Relaxed structures from a DFT study of BMe3 adsorbed on bare Rh(111)

They can include metastable forms and reference structures, such as a clean host or a free molecule. Learned potentials proposed many of the starting structures, and made any amorphous part.

A slab (BC3H9Rh64), relaxed in r2SCAN+rVV10 with the first 32 atoms held:
77
Lattice="10.7142 0 0 -5.3571 9.2788 0 0 0 27" pbc="T T F"
Rh 0 1.546 5
Rh 2.679 1.546 5
Rh 5.357 1.546 5
Rh 8.036 1.546 5
Rh -1.339 3.866 5
Rh 1.339 3.866 5
Rh 4.018 3.866 5
Rh 6.696 3.866 5
Rh -2.679 6.186 5
Rh 0 6.186 5
Rh 2.679 6.186 5
Rh 5.357 6.186 5
Rh -4.018 8.506 5
Rh -1.339 8.506 5
Rh 1.339 8.506 5
Rh 4.018 8.506 5
Rh 1.339 0.773 7.187
Rh 4.018 0.773 7.187
Rh 6.696 0.773 7.187
Rh 9.375 0.773 7.187
Rh 0 3.093 7.187
Rh 2.679 3.093 7.187
Rh 5.357 3.093 7.187
Rh 8.036 3.093 7.187
Rh -1.339 5.413 7.187
Rh 1.339 5.413 7.187
Rh 4.018 5.413 7.187
Rh 6.696 5.413 7.187
Rh -2.679 7.732 7.187
Rh 0 7.732 7.187
Rh 2.679 7.732 7.187
Rh 5.357 7.732 7.187
Rh -0.002 0.004 9.328
Rh 2.677 0.012 9.346
Rh 5.347 0.014 9.345
Rh 8.027 0.005 9.326
Rh 1.347 2.321 9.345
Rh 6.678 2.32 9.348
Rh 9.37 2.321 9.325
Rh 0.003 4.637 9.325
Rh 2.682 4.632 9.347
Rh 5.346 4.634 9.344
Rh 8.025 4.638 9.328
Rh -1.344 6.969 9.328
Rh 1.336 6.963 9.325
Rh 4.013 6.958 9.328
Rh 6.69 6.962 9.326
Rh 4.013 2.322 9.418
Rh -0.037 1.55 11.473
Rh 8.053 1.55 11.477
Rh -1.349 3.878 11.48
Rh 1.295 3.893 11.476
Rh 6.72 3.887 11.472
Rh -2.684 6.188 11.484
Rh -0.015 6.188 11.481
Rh 2.657 6.213 11.477
Rh 5.36 6.211 11.473
Rh -4.038 8.491 11.475
Rh -1.347 8.474 11.472
Rh 1.346 8.487 11.473
Rh 4.009 8.51 11.486
Rh 2.649 1.539 11.599
Rh 5.375 1.537 11.604
Rh 4.007 3.894 11.599
H 1.912 1.062 13.237
H 6.154 1.149 13.249
H 3.943 4.76 13.246
B 4.008 2.319 13.586
C 2.56 1.712 13.946
C 4.204 3.876 13.948
C 5.257 1.371 13.951
H 4.961 0.375 14.282
H 1.85 2.466 14.288
H 5.215 4.12 14.277
H 2.69 0.942 14.715
H 5.846 1.867 14.73
H 3.482 4.139 14.73

A slab (BC3H9Rh64), relaxed in r2SCAN+rVV10 with the first 32 atoms held:
77
Lattice="10.7142 0 0 -5.3571 9.2788 0 0 0 27" pbc="T T F"
Rh 0 1.546 5
Rh 2.679 1.546 5
Rh 5.357 1.546 5
Rh 8.036 1.546 5
Rh -1.339 3.866 5
Rh 1.339 3.866 5
Rh 4.018 3.866 5
Rh 6.696 3.866 5
Rh -2.679 6.186 5
Rh 0 6.186 5
Rh 2.679 6.186 5
Rh 5.357 6.186 5
Rh -4.018 8.506 5
Rh -1.339 8.506 5
Rh 1.339 8.506 5
Rh 4.018 8.506 5
Rh 1.339 0.773 7.187
Rh 4.018 0.773 7.187
Rh 6.696 0.773 7.187
Rh 9.375 0.773 7.187
Rh 0 3.093 7.187
Rh 2.679 3.093 7.187
Rh 5.357 3.093 7.187
Rh 8.036 3.093 7.187
Rh -1.339 5.413 7.187
Rh 1.339 5.413 7.187
Rh 4.018 5.413 7.187
Rh 6.696 5.413 7.187
Rh -2.679 7.732 7.187
Rh 0 7.732 7.187
Rh 2.679 7.732 7.187
Rh 5.357 7.732 7.187
Rh 2.676 0.003 9.324
Rh 10.708 0.003 9.324
Rh -1.341 2.328 9.325
Rh 1.334 2.333 9.346
Rh 4.009 2.329 9.326
Rh 6.691 2.323 9.329
Rh -2.675 4.641 9.325
Rh 5.344 4.643 9.326
Rh -1.334 6.956 9.346
Rh 4.003 6.957 9.347
Rh 6.692 6.96 9.324
Rh 0 9.275 9.325
Rh 2.67 9.275 9.326
Rh 0.007 4.647 9.379
Rh 2.662 4.651 9.379
Rh 1.332 6.949 9.38
Rh -0.024 1.532 11.475
Rh 2.686 1.528 11.473
Rh 5.352 1.554 11.482
Rh 8.025 1.552 11.485
Rh -1.383 3.85 11.475
Rh 4.048 3.851 11.478
Rh 6.688 3.866 11.483
Rh -2.718 6.19 11.474
Rh 5.377 6.187 11.476
Rh -4.027 8.511 11.48
Rh -1.361 8.537 11.477
Rh 4.02 8.533 11.472
Rh 1.328 8.551 11.475
Rh 1.335 3.839 11.59
Rh -0.039 6.209 11.602
Rh 2.701 6.201 11.591
H 1.28 2.986 13.228
H 3.459 6.593 13.235
H -0.788 6.681 13.217
B 1.311 5.431 13.581
C 1.502 3.875 13.942
C -0.131 6.046 13.939
C 2.563 6.375 13.94
H 2.506 3.638 14.297
H -0.841 5.298 14.293
H 2.271 7.374 14.266
H 0.761 3.597 14.698
H 3.155 5.885 14.72
H -0.003 6.832 14.691

A slab (BC3H9Rh64), relaxed in r2SCAN+rVV10 with the first 32 atoms held:
77
Lattice="10.7142 0 0 -5.3571 9.2788 0 0 0 27" pbc="T T F"
Rh 0 1.546 5
Rh 2.679 1.546 5
Rh 5.357 1.546 5
Rh 8.036 1.546 5
Rh -1.339 3.866 5
Rh 1.339 3.866 5
Rh 4.018 3.866 5
Rh 6.696 3.866 5
Rh -2.679 6.186 5
Rh 0 6.186 5
Rh 2.679 6.186 5
Rh 5.357 6.186 5
Rh -4.018 8.506 5
Rh -1.339 8.506 5
Rh 1.339 8.506 5
Rh 4.018 8.506 5
Rh 1.339 0.773 7.187
Rh 4.018 0.773 7.187
Rh 6.696 0.773 7.187
Rh 9.375 0.773 7.187
Rh 0 3.093 7.187
Rh 2.679 3.093 7.187
Rh 5.357 3.093 7.187
Rh 8.036 3.093 7.187
Rh -1.339 5.413 7.187
Rh 1.339 5.413 7.187
Rh 4.018 5.413 7.187
Rh 6.696 5.413 7.187
Rh -2.679 7.732 7.187
Rh 0 7.732 7.187
Rh 2.679 7.732 7.187
Rh 5.357 7.732 7.187
Rh -0.004 0.01 9.328
Rh 2.675 0.004 9.325
Rh 8.03 0.003 9.326
Rh -1.34 2.332 9.346
Rh 1.329 2.334 9.345
Rh 4.009 2.324 9.326
Rh 6.695 2.324 9.328
Rh -2.672 4.641 9.345
Rh 2.66 4.64 9.348
Rh 5.352 4.641 9.325
Rh -4.015 6.957 9.325
Rh -1.336 6.952 9.347
Rh 1.328 6.954 9.344
Rh 4.007 6.958 9.328
Rh -0.005 9.278 9.328
Rh -0.006 4.642 9.418
Rh -0.008 1.515 11.472
Rh 2.685 1.529 11.474
Rh 8.015 1.531 11.475
Rh 5.348 1.551 11.486
Rh 4.034 3.87 11.477
Rh 6.659 3.87 11.473
Rh -2.724 6.213 11.476
Rh 2.702 6.207 11.472
Rh 5.347 6.198 11.48
Rh -4.033 8.509 11.481
Rh -1.361 8.533 11.476
Rh 1.341 8.531 11.473
Rh 4.013 8.508 11.484
Rh -1.37 3.859 11.599
Rh 1.357 3.857 11.603
Rh -0.012 6.213 11.599
H 8.599 3.381 13.235
H -0.069 7.088 13.239
H 2.129 3.49 13.257
B -0.025 4.644 13.587
C -1.471 4.033 13.946
C 0.169 6.201 13.949
C 1.224 3.697 13.952
H 0.932 2.697 14.274
H -2.184 4.786 14.284
H 1.175 6.441 14.294
H -1.341 3.265 14.717
H 1.805 4.189 14.741
H -0.566 6.471 14.716

The free adsorbate (BC3H9), relaxed in r2SCAN+rVV10:
13
BC3H9
B 0 0 0.002
C 1.233 0.967 -0.014
H 1.827 0.801 0.894
H 1 2.031 -0.074
H 1.913 0.709 -0.834
C 0.221 -1.552 0.001
H 1.261 -1.881 0.038
H -0.323 -2.018 0.83
H -0.239 -1.977 -0.9
C -1.455 0.585 0.014
H -1.577 1.263 0.866
H -2.259 -0.152 0.043
H -1.601 1.223 -0.865

A slab (BC3H9Rh64), relaxed in rev-vdW-DF2 with the first 32 atoms held:
77
Lattice="10.7806 0 0 -5.3903 9.3363 0 0 0 27.1674" pbc="T T F"
Rh 0 1.556 5.031
Rh 2.696 1.556 5.031
Rh 5.39 1.556 5.031
Rh 8.086 1.556 5.031
Rh -1.347 3.89 5.031
Rh 1.347 3.89 5.031
Rh 4.043 3.89 5.031
Rh 6.737 3.89 5.031
Rh -2.696 6.224 5.031
Rh 0 6.224 5.031
Rh 2.696 6.224 5.031
Rh 5.39 6.224 5.031
Rh -4.043 8.559 5.031
Rh -1.347 8.559 5.031
Rh 1.347 8.559 5.031
Rh 4.043 8.559 5.031
Rh 1.347 0.778 7.232
Rh 4.043 0.778 7.232
Rh 6.737 0.778 7.232
Rh 9.433 0.778 7.232
Rh 0 3.112 7.232
Rh 2.696 3.112 7.232
Rh 5.39 3.112 7.232
Rh 8.086 3.112 7.232
Rh -1.347 5.447 7.232
Rh 1.347 5.447 7.232
Rh 4.043 5.447 7.232
Rh 6.738 5.447 7.232
Rh -2.696 7.78 7.232
Rh 0 7.78 7.232
Rh 2.696 7.78 7.232
Rh 5.39 7.78 7.232
Rh 2.691 0.003 9.384
Rh 10.775 0.003 9.384
Rh -1.35 2.342 9.386
Rh 1.342 2.349 9.406
Rh 4.033 2.344 9.386
Rh 6.731 2.338 9.389
Rh -2.694 4.67 9.386
Rh 0.005 4.677 9.439
Rh 2.678 4.679 9.439
Rh 5.377 4.672 9.386
Rh -1.343 6.999 9.407
Rh 1.34 6.993 9.439
Rh 4.027 7 9.407
Rh 6.733 7.004 9.384
Rh -0.002 9.334 9.386
Rh 2.686 9.334 9.386
Rh -0.024 1.542 11.547
Rh 2.703 1.538 11.545
Rh -1.392 3.874 11.546
Rh 4.072 3.874 11.55
Rh -2.733 6.228 11.546
Rh 5.41 6.225 11.548
Rh -1.369 8.589 11.549
Rh 1.337 8.604 11.546
Rh 4.044 8.586 11.544
Rh 5.385 1.563 11.555
Rh 8.075 1.562 11.557
Rh 6.73 3.891 11.555
Rh -4.052 8.564 11.553
Rh 1.343 3.865 11.659
Rh -0.037 6.246 11.67
Rh 2.716 6.239 11.659
H 1.277 2.999 13.301
H 3.491 6.63 13.305
H -0.79 6.732 13.292
B 1.323 5.464 13.657
C 1.478 3.9 14.023
C -0.108 6.112 14.02
C 2.599 6.382 14.021
H 2.474 3.652 14.414
H -0.823 5.376 14.413
H 2.318 7.378 14.388
H 0.703 3.629 14.76
H 3.206 5.856 14.778
H 0.042 6.925 14.751

A slab (BC3H9Rh64), relaxed in vdW-DF2 with the first 32 atoms held:
77
Lattice="11.1738 0 0 -5.5869 9.6768 0 0 0 28.1583" pbc="T T F"
Rh 0 1.612 5.215
Rh 2.794 1.612 5.215
Rh 5.587 1.612 5.215
Rh 8.381 1.612 5.215
Rh -1.396 4.032 5.215
Rh 1.396 4.032 5.215
Rh 4.19 4.032 5.215
Rh 6.983 4.032 5.215
Rh -2.794 6.451 5.215
Rh 0 6.451 5.215
Rh 2.794 6.451 5.215
Rh 5.587 6.451 5.215
Rh -4.19 8.871 5.215
Rh -1.396 8.871 5.215
Rh 1.396 8.871 5.215
Rh 4.19 8.871 5.215
Rh 1.396 0.806 7.495
Rh 4.19 0.806 7.495
Rh 6.983 0.806 7.495
Rh 9.777 0.806 7.495
Rh 0 3.226 7.495
Rh 2.794 3.226 7.495
Rh 5.587 3.226 7.495
Rh 8.381 3.226 7.495
Rh -1.396 5.645 7.495
Rh 1.396 5.645 7.495
Rh 4.19 5.645 7.495
Rh 6.983 5.645 7.495
Rh -2.794 8.064 7.495
Rh 0 8.064 7.495
Rh 2.794 8.064 7.495
Rh 5.587 8.064 7.495
Rh 2.788 0.003 9.736
Rh 5.581 0.003 9.736
Rh 8.375 0.003 9.736
Rh 11.168 0.003 9.736
Rh 1.391 2.422 9.735
Rh 4.184 2.422 9.736
Rh 6.978 2.422 9.737
Rh 9.771 2.422 9.736
Rh -0.005 4.842 9.738
Rh 2.787 4.842 9.738
Rh 5.581 4.842 9.736
Rh 8.375 4.842 9.736
Rh -1.403 7.261 9.735
Rh 1.391 7.26 9.738
Rh 4.185 7.261 9.736
Rh 6.978 7.261 9.736
Rh -0.009 1.616 11.983
Rh 2.786 1.616 11.983
Rh 5.579 1.617 11.985
Rh 8.372 1.618 11.985
Rh -1.409 4.035 11.983
Rh 1.387 4.032 11.986
Rh 4.184 4.035 11.984
Rh 6.975 4.037 11.985
Rh -2.804 6.455 11.983
Rh -0.012 6.459 11.985
Rh 2.789 6.457 11.986
Rh 5.58 6.455 11.984
Rh -4.199 8.875 11.985
Rh -1.406 8.877 11.983
Rh 1.389 8.879 11.983
Rh 4.183 8.877 11.983
H 1.182 3.597 14.828
H 3.178 6.547 14.826
H -0.371 6.837 14.841
H 2.742 3.871 15.63
H -0.924 5.317 15.576
B 1.326 5.652 15.649
H 2.161 7.768 15.617
C 1.676 4.112 15.667
C -0.183 6.118 15.653
C 2.485 6.725 15.663
H 1.25 3.643 16.565
H 3.104 6.597 16.562
H -0.389 6.684 16.573
